Relaxed structures from a DFT study of the Zr vacancy on Si-terminated CrB-type ZrSi(010)

They can include metastable forms and reference structures, such as a clean host or a free molecule. Learned potentials proposed many of the starting structures, and made any amorphous part.

A slab (Si32Zr31), relaxed in r2SCAN with the first 16 atoms held:
63
Lattice="7.5203 -7.5379 0 7.5203 7.5379 0 0 0 23" pbc="T T F"
Si 8.46 -5.653 6.5
Si 4.7 -1.885 6.5
Si 8.46 -1.885 6.5
Si 12.22 -1.885 6.5
Si 4.7 1.885 6.5
Si 8.46 1.885 6.5
Si 12.22 1.885 6.5
Si 8.46 5.653 6.5
Zr 6.58 -3.769 7.168
Zr 10.34 -3.769 7.168
Zr 2.82 0 7.168
Zr 6.58 0 7.168
Zr 10.34 0 7.168
Zr 14.101 0 7.168
Zr 6.58 3.769 7.168
Zr 10.34 3.769 7.168
Zr 8.456 -5.649 9.311
Zr 4.69 -1.874 9.291
Zr 8.463 -1.887 9.29
Zr 12.228 -1.884 9.285
Zr 4.689 1.874 9.291
Zr 8.463 1.886 9.29
Zr 12.227 1.884 9.285
Zr 8.456 5.649 9.311
Si 6.575 -3.757 9.919
Si 10.344 -3.77 9.913
Si 2.803 0 9.93
Si 6.577 0 9.912
Si 10.351 0 9.912
Si 14.109 0 9.941
Si 6.575 3.757 9.919
Si 10.344 3.769 9.913
Si 4.693 -3.736 11.527
Si 8.475 -3.733 11.521
Si 8.478 0 11.534
Si 12.253 0 11.527
Si 4.693 3.736 11.527
Si 8.475 3.734 11.521
Si 0.906 0 11.637
Si 4.69 0 11.564
Zr 6.561 -5.592 12.146
Zr 10.37 -1.869 12.138
Zr 10.37 1.869 12.138
Zr 6.561 5.592 12.146
Zr 2.796 -1.877 12.164
Zr 6.598 -1.875 12.16
Zr 2.796 1.876 12.164
Zr 6.598 1.875 12.16
Si 8.207 -6.368 14.187
Zr 12.303 0 14.215
Si 8.207 6.367 14.187
Zr 4.645 -3.675 14.289
Zr 8.607 -3.645 14.291
Zr 4.814 0 14.341
Zr 8.526 0 14.319
Zr 8.607 3.645 14.291
Zr 4.645 3.674 14.289
Si 6.636 -1.936 14.915
Si 2.836 -1.825 14.936
Si 10.516 -1.824 14.878
Si 2.836 1.825 14.936
Si 10.516 1.824 14.878
Si 6.636 1.936 14.916

A slab (Si32Zr31), relaxed in r2SCAN with the first 16 atoms held:
63
Lattice="7.5203 -7.5379 0 7.5203 7.5379 0 0 0 23" pbc="T T F"
Si 8.46 -5.653 6.5
Si 4.7 -1.885 6.5
Si 8.46 -1.885 6.5
Si 12.22 -1.885 6.5
Si 4.7 1.885 6.5
Si 8.46 1.885 6.5
Si 12.22 1.885 6.5
Si 8.46 5.653 6.5
Zr 6.58 -3.769 7.168
Zr 10.34 -3.769 7.168
Zr 2.82 0 7.168
Zr 6.58 0 7.168
Zr 10.34 0 7.168
Zr 14.101 0 7.168
Zr 6.58 3.769 7.168
Zr 10.34 3.769 7.168
Zr 8.46 -5.665 9.31
Zr 4.7 -1.882 9.289
Zr 8.46 -1.902 9.282
Zr 12.22 -1.882 9.289
Zr 4.721 1.886 9.297
Zr 8.46 1.887 9.295
Zr 12.2 1.886 9.297
Zr 8.46 5.683 9.285
Si 6.574 -3.782 9.922
Si 10.346 -3.782 9.922
Si 2.832 0.014 9.931
Si 6.591 -0.01 9.907
Si 10.33 -0.01 9.907
Si 14.089 0.014 9.931
Si 6.596 3.786 9.925
Si 10.325 3.786 9.925
Si 4.659 -3.757 11.533
Si 8.461 -3.821 11.528
Si 4.74 -0.012 11.521
Si 8.461 -0.022 11.535
Si 12.181 -0.012 11.521
Si 4.742 3.781 11.533
Si 0.94 0.049 11.563
Si 8.46 3.796 11.562
Zr 6.505 -5.636 12.144
Zr 6.6 -1.931 12.14
Zr 10.321 -1.931 12.14
Zr 2.896 1.902 12.143
Zr 2.806 -1.837 12.163
Zr 6.619 1.878 12.16
Zr 10.302 1.878 12.16
Zr 6.594 5.701 12.162
Si 7.292 -7.224 14.213
Zr 8.461 -3.874 14.22
Si 2.11 0.315 14.214
Zr 4.582 -3.688 14.29
Zr 4.839 -0.142 14.302
Zr 8.461 -0.053 14.317
Zr 12.082 -0.141 14.301
Zr 8.461 3.677 14.325
Zr 4.819 3.85 14.29
Si 6.65 -2.054 14.883
Si 10.272 -2.053 14.883
Si 2.744 -1.855 14.931
Si 6.528 1.843 14.914
Si 10.394 1.843 14.914
Si 6.658 5.683 14.931

A slab (Si32Zr31), relaxed in r2SCAN with the first 16 atoms held:
63
Lattice="7.5203 -7.5379 0 7.5203 7.5379 0 0 0 23" pbc="T T F"
Si 8.46 -5.653 6.5
Si 4.7 -1.885 6.5
Si 8.46 -1.885 6.5
Si 12.22 -1.885 6.5
Si 4.7 1.885 6.5
Si 8.46 1.885 6.5
Si 12.22 1.885 6.5
Si 8.46 5.653 6.5
Zr 6.58 -3.769 7.168
Zr 10.34 -3.769 7.168
Zr 2.82 0 7.168
Zr 6.58 0 7.168
Zr 10.34 0 7.168
Zr 14.101 0 7.168
Zr 6.58 3.769 7.168
Zr 10.34 3.769 7.168
Zr 8.475 -5.66 9.291
Zr 4.703 -1.887 9.286
Zr 8.461 -1.891 9.293
Zr 12.222 -1.876 9.304
Zr 4.702 1.882 9.305
Zr 8.445 1.883 9.294
Zr 12.211 1.876 9.287
Zr 8.459 5.668 9.293
Si 6.585 -3.781 9.92
Si 10.341 -3.772 9.936
Si 2.831 -0.003 9.915
Si 6.575 -0.007 9.921
Si 10.329 -0.003 9.914
Si 14.104 0.014 9.923
Si 6.578 3.783 9.929
Si 10.327 3.762 9.914
Si 4.679 -3.784 11.489
Si 0.96 0.026 11.502
Si 8.445 -0.019 11.547
Si 12.201 -0.01 11.53
Si 8.441 3.762 11.536
Si 8.456 -3.788 11.552
Si 4.692 -0.006 11.55
Si 4.718 3.789 11.565
Zr 6.525 -5.642 12.125
Zr 2.831 -1.916 12.116
Zr 6.561 -1.919 12.153
Zr 10.324 -1.898 12.157
Zr 2.844 1.892 12.167
Zr 6.586 1.87 12.161
Zr 10.312 1.887 12.16
Zr 6.624 5.722 12.192
Zr 4.634 -3.786 14.182
Zr 8.407 -3.843 14.297
Zr 4.642 -0.057 14.301
Zr 12.123 -0.064 14.315
Zr 8.42 -0.039 14.33
Zr 8.394 3.685 14.306
Zr 4.873 3.946 14.347
Si 7.36 -6.876 14.37
Si 1.644 -1.138 14.428
Si 6.486 -1.984 14.922
Si 10.283 -1.988 14.895
Si 2.165 1.212 14.893
Si 6.47 1.835 14.893
Si 10.341 1.888 14.938
Si 6.77 5.853 15.016

A slab (Si32Zr31), relaxed in r2SCAN with the first 16 atoms held:
63
Lattice="7.5203 -7.5379 0 7.5203 7.5379 0 0 0 23" pbc="T T F"
Si 8.46 -5.653 6.5
Si 4.7 -1.885 6.5
Si 8.46 -1.885 6.5
Si 12.22 -1.885 6.5
Si 4.7 1.885 6.5
Si 8.46 1.885 6.5
Si 12.22 1.885 6.5
Si 8.46 5.653 6.5
Zr 6.58 -3.769 7.168
Zr 10.34 -3.769 7.168
Zr 2.82 0 7.168
Zr 6.58 0 7.168
Zr 10.34 0 7.168
Zr 14.101 0 7.168
Zr 6.58 3.769 7.168
Zr 10.34 3.769 7.168
Zr 8.471 -5.669 9.311
Zr 4.712 -1.891 9.285
Zr 8.459 -1.897 9.284
Zr 12.219 -1.881 9.289
Zr 4.712 1.891 9.284
Zr 8.459 1.897 9.284
Zr 12.219 1.881 9.289
Zr 8.471 5.669 9.312
Si 6.59 -3.787 9.921
Si 10.34 -3.774 9.927
Si 2.833 0 9.933
Si 6.589 0 9.895
Si 10.328 0 9.904
Si 14.088 0 9.93
Si 6.591 3.787 9.921
Si 10.34 3.773 9.927
Si 4.713 -3.791 11.514
Si 4.727 0 11.482
Si 8.456 0 11.527
Si 12.181 0 11.531
Si 4.713 3.791 11.514
Si 8.447 -3.8 11.55
Si 0.965 0 11.588
Si 8.447 3.8 11.551
Zr 2.867 -1.914 12.143
Zr 6.589 -1.892 12.133
Zr 2.867 1.914 12.144
Zr 6.589 1.892 12.134
Zr 6.548 -5.694 12.193
Zr 10.313 -1.899 12.163
Zr 10.313 1.899 12.163
Zr 6.548 5.695 12.193
Si 2.083 0.001 13.968
Zr 4.812 0 14.201
Zr 4.654 -3.783 14.255
Zr 8.366 -3.737 14.284
Zr 8.436 0 14.325
Zr 12.063 0 14.314
Zr 8.365 3.737 14.285
Zr 4.653 3.783 14.255
Si 14.867 0 14.356
Si 10.252 -1.963 14.926
Si 6.509 -1.892 14.877
Si 6.509 1.892 14.878
Si 10.252 1.963 14.925
Si 6.429 -5.524 15
Si 6.428 5.524 15

A slab (Si32Zr31), relaxed in r2SCAN with the first 16 atoms held:
63
Lattice="7.5203 -7.5379 0 7.5203 7.5379 0 0 0 23" pbc="T T F"
Si 8.46 -5.653 6.5
Si 4.7 -1.885 6.5
Si 8.46 -1.885 6.5
Si 12.22 -1.885 6.5
Si 4.7 1.885 6.5
Si 8.46 1.885 6.5
Si 12.22 1.885 6.5
Si 8.46 5.653 6.5
Zr 6.58 -3.769 7.168
Zr 10.34 -3.769 7.168
Zr 2.82 0 7.168
Zr 6.58 0 7.168
Zr 10.34 0 7.168
Zr 14.101 0 7.168
Zr 6.58 3.769 7.168
Zr 10.34 3.769 7.168
Zr 8.464 -5.649 9.311
Zr 4.693 -1.884 9.285
Zr 8.458 -1.887 9.29
Zr 12.231 -1.874 9.291
Zr 4.693 1.884 9.285
Zr 8.458 1.887 9.29
Zr 12.231 1.874 9.291
Zr 8.464 5.649 9.311
Si 6.577 -3.769 9.913
Si 10.346 -3.757 9.919
Si 2.812 0 9.941
Si 6.57 0 9.912
Si 10.344 0 9.912
Si 14.118 0 9.93
Si 6.577 3.769 9.913
Si 10.346 3.757 9.919
Si 4.708 -3.802 11.528
Si 8.446 -3.734 11.522
Si 4.668 0 11.527
Si 8.443 0 11.534
Si 8.446 3.734 11.522
Si 4.708 3.802 11.528
Si 0.974 0 11.636
Si 12.231 0 11.564
Zr 2.84 -1.945 12.146
Zr 6.551 -1.869 12.139
Zr 2.84 1.945 12.146
Zr 6.551 1.869 12.139
Zr 6.604 -5.662 12.164
Zr 10.323 -1.875 12.16
Zr 10.323 1.875 12.16
Zr 6.604 5.662 12.164
Si 1.195 -1.17 14.188
Zr 4.619 0 14.216
Si 1.195 1.17 14.189
Zr 4.756 -3.864 14.29
Zr 8.315 -3.646 14.291
Zr 8.395 0 14.319
Zr 12.107 0 14.341
Zr 8.315 3.646 14.291
Zr 4.756 3.864 14.29
Si 6.565 -5.713 14.936
Si 10.285 -1.936 14.915
Si 6.406 -1.824 14.878
Si 6.406 1.825 14.878
Si 10.285 1.936 14.915
Si 6.565 5.713 14.936

A slab (Si32Zr31), relaxed in r2SCAN with the first 16 atoms held:
63
Lattice="7.5203 -7.5379 0 7.5203 7.5379 0 0 0 23" pbc="T T F"
Si 8.46 -5.653 6.5
Si 4.7 -1.885 6.5
Si 8.46 -1.885 6.5
Si 12.22 -1.885 6.5
Si 4.7 1.885 6.5
Si 8.46 1.885 6.5
Si 12.22 1.885 6.5
Si 8.46 5.653 6.5
Zr 6.58 -3.769 7.168
Zr 10.34 -3.769 7.168
Zr 2.82 0 7.168
Zr 6.58 0 7.168
Zr 10.34 0 7.168
Zr 14.101 0 7.168
Zr 6.58 3.769 7.168
Zr 10.34 3.769 7.168
Zr 8.435 -5.654 9.305
Zr 4.696 -1.896 9.291
Zr 8.441 -1.91 9.29
Zr 12.216 -1.874 9.292
Zr 4.699 1.884 9.279
Zr 8.475 1.884 9.294
Zr 12.208 1.885 9.338
Zr 8.441 5.679 9.29
Si 10.338 -3.775 9.885
Si 2.819 0.005 9.885
Si 6.586 -0.003 9.901
Si 10.337 -0.013 9.946
Si 6.587 3.772 9.901
Si 10.338 3.782 9.946
Si 6.551 -3.784 9.954
Si 14.071 0.015 9.954
Si 8.456 -3.807 11.483
Si 0.936 0.038 11.481
Si 4.718 -0.003 11.483
Si 8.454 -0.022 11.53
Si 4.718 3.772 11.483
Si 8.454 3.791 11.529
Si 4.675 -3.785 11.623
Si 12.195 0.016 11.624
Zr 10.293 -1.952 12.141
Zr 6.554 -1.889 12.131
Zr 2.774 -1.818 12.14
Zr 2.906 1.884 12.062
Zr 6.628 1.885 12.111
Zr 6.554 5.657 12.131
Zr 10.282 1.885 12.215
Zr 6.676 -5.654 12.37
Si 7.947 -3.402 13.991
Si 0.434 -0.368 13.986
Zr 4.824 0.105 14.232
Zr 4.824 3.665 14.232
Zr 8.419 -0.11 14.285
Zr 8.419 3.881 14.285
Zr 4.253 -3.38 14.387
Zr 11.772 -0.391 14.388
Zr 9.39 -5.651 14.785
Si 10.065 -2.588 14.897
Si 2.545 -1.183 14.896
Si 6.677 1.885 14.887
Si 6.409 -1.883 14.97
Si 10.313 1.885 14.955
Si 6.41 5.655 14.968

A slab (Si32Zr31), relaxed in r2SCAN with the first 16 atoms held:
63
Lattice="7.5203 -7.5379 0 7.5203 7.5379 0 0 0 23" pbc="T T F"
Si 8.46 -5.653 6.5
Si 4.7 -1.885 6.5
Si 8.46 -1.885 6.5
Si 12.22 -1.885 6.5
Si 4.7 1.885 6.5
Si 8.46 1.885 6.5
Si 12.22 1.885 6.5
Si 8.46 5.653 6.5
Zr 6.58 -3.769 7.168
Zr 10.34 -3.769 7.168
Zr 2.82 0 7.168
Zr 6.58 0 7.168
Zr 10.34 0 7.168
Zr 14.101 0 7.168
Zr 6.58 3.769 7.168
Zr 10.34 3.769 7.168
Zr 8.45 -5.668 9.281
Zr 4.703 -1.88 9.305
Zr 8.446 -1.88 9.283
Zr 12.217 -1.888 9.28
Zr 4.69 1.875 9.27
Zr 8.49 1.906 9.307
Zr 12.22 1.896 9.314
Zr 8.464 5.651 9.317
Si 6.566 -3.771 9.939
Si 10.326 -3.764 9.887
Si 2.796 -0.005 9.911
Si 6.612 0.011 9.893
Si 10.344 0.001 9.919
Si 14.091 -0.02 9.92
Si 6.592 3.758 9.916
Si 10.355 3.801 9.988
Si 4.692 -0.008 11.393
Si 8.448 -3.747 11.498
Si 0.947 -0.019 11.51
Si 12.232 0.005 11.54
Si 4.696 3.759 11.475
Si 4.698 -3.74 11.632
Si 8.475 0.007 11.552
Si 8.485 3.777 11.588
Zr 10.361 -1.89 12.128
Zr 2.826 1.922 12.091
Zr 6.565 1.861 12.124
Zr 6.535 5.611 12.13
Zr 6.616 -5.685 12.171
Zr 6.595 -1.844 12.178
Zr 10.36 1.878 12.206
Zr 2.782 -1.756 12.396
Si 4.599 0.515 13.769
Si 7.904 6.859 14.109
Zr 8.462 -3.68 14.244
Zr 4.604 3.566 14.193
Zr 8.563 -0.068 14.343
Zr 12.272 -0.056 14.31
Zr 8.26 3.565 14.317
Zr 5.036 -4.082 14.399
Si 7.031 -5.884 14.934
Si 10.39 -1.973 14.889
Si 6.516 -1.867 14.89
Zr 2.202 1.033 14.905
Si 6.439 1.575 14.891
Si 10.38 1.911 14.945
Si 6.386 5.379 15.011

A slab (Si32Zr31), relaxed in r2SCAN with the first 16 atoms held:
63
Lattice="7.5203 -7.5379 0 7.5203 7.5379 0 0 0 23" pbc="T T F"
Si 8.46 -5.653 6.5
Si 4.7 -1.885 6.5
Si 8.46 -1.885 6.5
Si 12.22 -1.885 6.5
Si 4.7 1.885 6.5
Si 8.46 1.885 6.5
Si 12.22 1.885 6.5
Si 8.46 5.653 6.5
Zr 6.58 -3.769 7.168
Zr 10.34 -3.769 7.168
Zr 2.82 0 7.168
Zr 6.58 0 7.168
Zr 10.34 0 7.168
Zr 14.101 0 7.168
Zr 6.58 3.769 7.168
Zr 10.34 3.769 7.168
Zr 8.47 -5.642 9.297
Zr 4.669 -1.896 9.302
Zr 8.457 -1.887 9.291
Zr 12.24 -1.874 9.295
Zr 4.701 1.88 9.278
Zr 8.45 1.872 9.302
Zr 12.214 1.895 9.304
Zr 8.46 5.658 9.327
Si 6.569 -3.763 9.926
Si 10.355 -3.753 9.909
Si 2.815 0.004 9.906
Si 6.565 -0.028 9.895
Si 10.344 -0.005 9.912
Si 14.109 0.021 9.928
Si 6.587 3.766 9.921
Si 10.324 3.762 9.95
Si 8.479 -3.753 11.535
Si 4.664 -0.026 11.495
Si 8.461 -0.026 11.512
Si 4.726 3.786 11.539
Si 4.658 -3.75 11.585
Si 12.248 0.007 11.554
Si 0.941 0.052 11.555
Si 8.443 3.719 11.589
Zr 6.604 -1.903 12.116
Zr 10.379 -1.878 12.14
Zr 6.546 1.819 12.082
Zr 2.829 1.915 12.117
Zr 6.562 -5.588 12.16
Zr 2.782 -1.859 12.225
Zr 10.341 1.844 12.164
Zr 6.616 5.671 12.19
Zr 8.622 -3.76 14.301
Zr 4.484 -3.692 14.325
Zr 8.424 -0.091 14.267
Zr 12.305 0.024 14.337
Zr 0.858 0.396 14.305
Zr 4.752 3.864 14.32
Zr 8.103 3.161 14.394
Si 5.783 -1.127 14.585
Si 9.196 5.497 14.738
Si 5.918 1.337 14.809
Si 3.141 1.777 14.812
Si 6.479 -5.365 14.914
Si 10.376 -1.839 14.901
Si 10.295 1.77 14.904
Si 6.804 5.623 14.948

A slab (Si32Zr31), relaxed in r2SCAN with the first 16 atoms held:
63
Lattice="7.5203 -7.5379 0 7.5203 7.5379 0 0 0 23" pbc="T T F"
Si 8.46 -5.653 6.5
Si 4.7 -1.885 6.5
Si 8.46 -1.885 6.5
Si 12.22 -1.885 6.5
Si 4.7 1.885 6.5
Si 8.46 1.885 6.5
Si 12.22 1.885 6.5
Si 8.46 5.653 6.5
Zr 6.58 -3.769 7.168
Zr 10.34 -3.769 7.168
Zr 2.82 0 7.168
Zr 6.58 0 7.168
Zr 10.34 0 7.168
Zr 14.101 0 7.168
Zr 6.58 3.769 7.168
Zr 10.34 3.769 7.168
Zr 8.45 -5.669 9.311
Zr 4.702 -1.882 9.289
Zr 8.462 -1.897 9.284
Zr 12.209 -1.891 9.285
Zr 4.702 1.881 9.289
Zr 8.462 1.897 9.284
Zr 12.209 1.891 9.284
Zr 8.45 5.669 9.312
Si 6.581 -3.774 9.927
Si 10.33 -3.787 9.921
Si 2.833 0 9.93
Si 6.592 0 9.904
Si 10.331 0 9.895
Si 14.088 0 9.933
Si 6.581 3.774 9.927
Si 10.33 3.787 9.921
Si 4.688 -3.747 11.514
Si 4.74 0 11.531
Si 8.464 0 11.527
Si 12.194 0 11.482
Si 4.688 3.747 11.514
Si 8.474 -3.8 11.551
Si 0.915 0 11.59
Si 8.474 3.8 11.55
Zr 6.534 -5.625 12.145
Zr 10.332 -1.892 12.133
Zr 10.332 1.892 12.133
Zr 6.534 5.624 12.143
Zr 6.608 -1.899 12.162
Zr 2.854 -1.843 12.192
Zr 2.853 1.844 12.192
Zr 6.607 1.9 12.162
Si 14.836 -0.003 13.972
Zr 12.108 0.001 14.2
Zr 4.746 -3.754 14.254
Zr 8.555 -3.736 14.284
Zr 4.857 0.001 14.313
Zr 8.484 0.001 14.324
Zr 8.555 3.738 14.284
Zr 4.746 3.755 14.255
Si 2.054 0 14.353
Si 6.669 -1.963 14.925
Si 10.412 -1.891 14.877
Si 10.411 1.893 14.878
Si 6.669 1.964 14.925
Si 2.972 -2.013 14.999
Si 2.971 2.013 14.999

A slab (Si32Zr31), relaxed in r2SCAN with the first 16 atoms held:
63
Lattice="7.5203 -7.5379 0 7.5203 7.5379 0 0 0 23" pbc="T T F"
Si 8.46 -5.653 6.5
Si 4.7 -1.885 6.5
Si 8.46 -1.885 6.5
Si 12.22 -1.885 6.5
Si 4.7 1.885 6.5
Si 8.46 1.885 6.5
Si 12.22 1.885 6.5
Si 8.46 5.653 6.5
Zr 6.58 -3.769 7.168
Zr 10.34 -3.769 7.168
Zr 2.82 0 7.168
Zr 6.58 0 7.168
Zr 10.34 0 7.168
Zr 14.101 0 7.168
Zr 6.58 3.769 7.168
Zr 10.34 3.769 7.168
Zr 8.461 -5.683 9.285
Zr 4.722 -1.886 9.297
Zr 8.461 -1.887 9.295
Zr 12.2 -1.886 9.297
Zr 4.701 1.882 9.289
Zr 8.461 1.902 9.282
Zr 12.221 1.882 9.288
Zr 8.461 5.665 9.31
Si 6.597 -3.786 9.925
Si 10.325 -3.786 9.925
Si 2.832 -0.014 9.932
Si 6.591 0.01 9.907
Si 10.331 0.01 9.907
Si 14.09 -0.014 9.931
Si 6.575 3.782 9.922
Si 10.347 3.782 9.921
Si 4.743 -3.781 11.532
Si 4.74 0.012 11.522
Si 8.461 0.022 11.535
Si 12.182 0.012 11.521
Si 4.659 3.757 11.533
Si 8.461 3.821 11.527
Si 8.461 -3.795 11.562
Si 0.94 -0.05 11.562
Zr 2.896 -1.902 12.144
Zr 6.6 1.931 12.14
Zr 10.322 1.931 12.14
Zr 6.505 5.637 12.145
Zr 6.596 -5.701 12.163
Zr 6.62 -1.879 12.16
Zr 10.303 -1.878 12.16
Zr 2.807 1.837 12.162
Si 2.111 -0.315 14.213
Zr 8.46 3.873 14.22
Si 7.292 7.225 14.215
Zr 4.818 -3.85 14.29
Zr 8.461 -3.677 14.324
Zr 4.839 0.141 14.302
Zr 8.461 0.054 14.318
Zr 12.082 0.142 14.302
Zr 4.582 3.687 14.29
Si 6.657 -5.682 14.931
Si 6.527 -1.843 14.913
Si 10.393 -1.843 14.914
Si 2.743 1.854 14.931
Si 6.649 2.053 14.883
Si 10.272 2.053 14.884

A slab (Si32Zr31), relaxed in r2SCAN with the first 16 atoms held:
63
Lattice="7.5203 -7.5379 0 7.5203 7.5379 0 0 0 23" pbc="T T F"
Si 8.46 -5.653 6.5
Si 4.7 -1.885 6.5
Si 8.46 -1.885 6.5
Si 12.22 -1.885 6.5
Si 4.7 1.885 6.5
Si 8.46 1.885 6.5
Si 12.22 1.885 6.5
Si 8.46 5.653 6.5
Zr 6.58 -3.769 7.168
Zr 10.34 -3.769 7.168
Zr 2.82 0 7.168
Zr 6.58 0 7.168
Zr 10.34 0 7.168
Zr 14.101 0 7.168
Zr 6.58 3.769 7.168
Zr 10.34 3.769 7.168
Zr 8.461 -5.658 9.278
Zr 4.697 -1.887 9.291
Zr 8.479 -1.874 9.295
Zr 12.22 -1.88 9.327
Zr 4.689 1.872 9.301
Zr 8.453 1.895 9.304
Zr 12.23 1.896 9.297
Zr 8.429 5.641 9.302
Si 6.595 -3.753 9.909
Si 10.347 -3.772 9.921
Si 2.805 -0.028 9.895
Si 6.583 -0.006 9.913
Si 10.349 0.021 9.928
Si 14.095 0.003 9.906
Si 10.329 3.775 9.926
Si 6.564 3.761 9.95
Si 4.718 -3.753 11.535
Si 8.486 -3.752 11.538
Si 0.903 -0.026 11.495
Si 4.7 -0.027 11.512
Si 8.487 0.006 11.554
Si 12.222 0.052 11.555
Si 4.683 3.718 11.589
Si 8.418 3.787 11.585
Zr 6.589 -5.624 12.116
Zr 2.843 -1.903 12.116
Zr 6.618 -1.878 12.14
Zr 2.786 1.82 12.081
Zr 10.376 -1.868 12.19
Zr 6.58 1.844 12.165
Zr 10.322 1.95 12.16
Zr 6.541 5.678 12.225
Zr 4.863 -3.763 14.301
Zr 8.512 -3.674 14.32
Zr 4.662 -0.093 14.267
Zr 8.544 0.024 14.337
Zr 12.138 0.395 14.305
Zr 8.244 3.844 14.326
Zr 4.341 3.159 14.394
Si 2.023 -1.133 14.59
Si 12.955 -2.043 14.737
Si 6.905 -5.765 14.811
Si 2.152 1.334 14.806
Si 10.563 -1.916 14.948
Si 6.615 -1.84 14.901
Si 6.533 1.768 14.904
Si 10.239 2.172 14.914

A slab (Si32Zr31), relaxed in r2SCAN with the first 16 atoms held:
63
Lattice="7.5203 -7.5379 0 7.5203 7.5379 0 0 0 23" pbc="T T F"
Si 8.46 -5.653 6.5
Si 4.7 -1.885 6.5
Si 8.46 -1.885 6.5
Si 12.22 -1.885 6.5
Si 4.7 1.885 6.5
Si 8.46 1.885 6.5
Si 12.22 1.885 6.5
Si 8.46 5.653 6.5
Zr 6.58 -3.769 7.168
Zr 10.34 -3.769 7.168
Zr 2.82 0 7.168
Zr 6.58 0 7.168
Zr 10.34 0 7.168
Zr 14.101 0 7.168
Zr 6.58 3.769 7.168
Zr 10.34 3.769 7.168
Zr 8.474 -5.636 9.277
Zr 4.715 -1.89 9.271
Zr 8.459 -1.918 9.316
Zr 12.208 -1.885 9.313
Zr 4.733 1.905 9.33
Zr 8.442 1.893 9.31
Zr 12.2 1.875 9.286
Zr 8.465 5.669 9.268
Si 6.578 -3.802 9.926
Si 2.876 0.027 9.879
Si 6.592 -0.011 9.943
Si 10.31 -0.005 9.929
Si 14.068 0.027 9.865
Si 10.329 3.764 9.893
Si 10.355 -3.787 9.972
Si 6.578 3.804 9.96
Si 0.977 0.043 11.322
Si 4.695 -3.837 11.5
Si 4.738 -0.018 11.528
Si 12.158 0.017 11.54
Si 8.466 -3.828 11.58
Si 8.414 -0.03 11.592
Si 4.733 3.825 11.646
Si 8.44 3.822 11.554
Zr 2.858 -1.887 11.997
Zr 10.26 1.902 12.14
Zr 6.616 5.784 12.093
Zr 6.584 -5.734 12.158
Zr 6.553 -1.955 12.153
Zr 10.294 -1.904 12.2
Zr 2.865 1.847 12.223
Zr 6.584 1.898 12.247
Si 1.383 -0.06 13.732
Zr 4.319 -0.541 14.177
Zr 4.648 -4.011 14.266
Zr 8.313 -3.855 14.313
Zr 11.818 0.145 14.344
Zr 8.728 4.654 14.256
Zr 8.291 -0.176 14.356
Zr 5.264 4.368 14.444
Si 6.823 6.681 14.778
Si 6.401 -2.089 14.904
Si 10.299 -2.015 14.93
Si 5.387 1.686 14.854
Si 9.916 2.094 14.913
Si 7.508 2.485 14.916
Si 6.515 -5.901 14.966

A slab (Si32Zr31), relaxed in r2SCAN with the first 16 atoms held:
63
Lattice="7.5203 -7.5379 0 7.5203 7.5379 0 0 0 23" pbc="T T F"
Si 8.46 -5.653 6.5
Si 4.7 -1.885 6.5
Si 8.46 -1.885 6.5
Si 12.22 -1.885 6.5
Si 4.7 1.885 6.5
Si 8.46 1.885 6.5
Si 12.22 1.885 6.5
Si 8.46 5.653 6.5
Zr 6.58 -3.769 7.168
Zr 10.34 -3.769 7.168
Zr 2.82 0 7.168
Zr 6.58 0 7.168
Zr 10.34 0 7.168
Zr 14.101 0 7.168
Zr 6.58 3.769 7.168
Zr 10.34 3.769 7.168
Zr 8.469 -5.651 9.291
Zr 4.696 -1.89 9.281
Zr 8.457 -1.895 9.29
Zr 12.225 -1.881 9.297
Zr 4.695 1.89 9.294
Zr 8.45 1.883 9.287
Zr 12.22 1.873 9.288
Zr 8.466 5.66 9.311
Si 6.58 -3.778 9.923
Si 10.337 -3.766 9.938
Si 2.821 0.006 9.906
Si 6.571 -0.006 9.909
Si 10.332 -0.008 9.912
Si 14.107 0.008 9.942
Si 6.577 3.777 9.919
Si 10.337 3.753 9.914
Si 4.682 -3.783 11.52
Si 4.669 0.008 11.51
Si 8.444 -0.014 11.532
Si 12.207 -0.016 11.541
Si 8.443 3.738 11.519
Si 4.708 3.791 11.54
Si 8.436 -3.768 11.559
Si 0.975 0.041 11.556
Zr 2.825 -1.91 12.132
Zr 6.541 -1.88 12.128
Zr 6.562 1.86 12.142
Zr 6.546 -5.655 12.173
Zr 10.319 -1.888 12.171
Zr 2.825 1.921 12.172
Zr 10.324 1.871 12.156
Zr 6.631 5.702 12.211
Si 7.424 -7.295 14.196
Zr 4.65 -0.021 14.21
Zr 4.6 -3.782 14.251
Zr 8.335 -3.682 14.3
Zr 8.407 -0.031 14.329
Zr 8.33 3.551 14.299
Zr 4.699 3.808 14.294
Si 1.498 -1.395 14.403
Zr 12.138 -0.015 14.352
Si 10.288 -1.956 14.935
Si 6.427 -1.853 14.862
Si 6.399 1.797 14.884
Si 10.273 1.878 14.918
Si 6.609 5.59 14.983
Si 6.415 -5.465 15.058
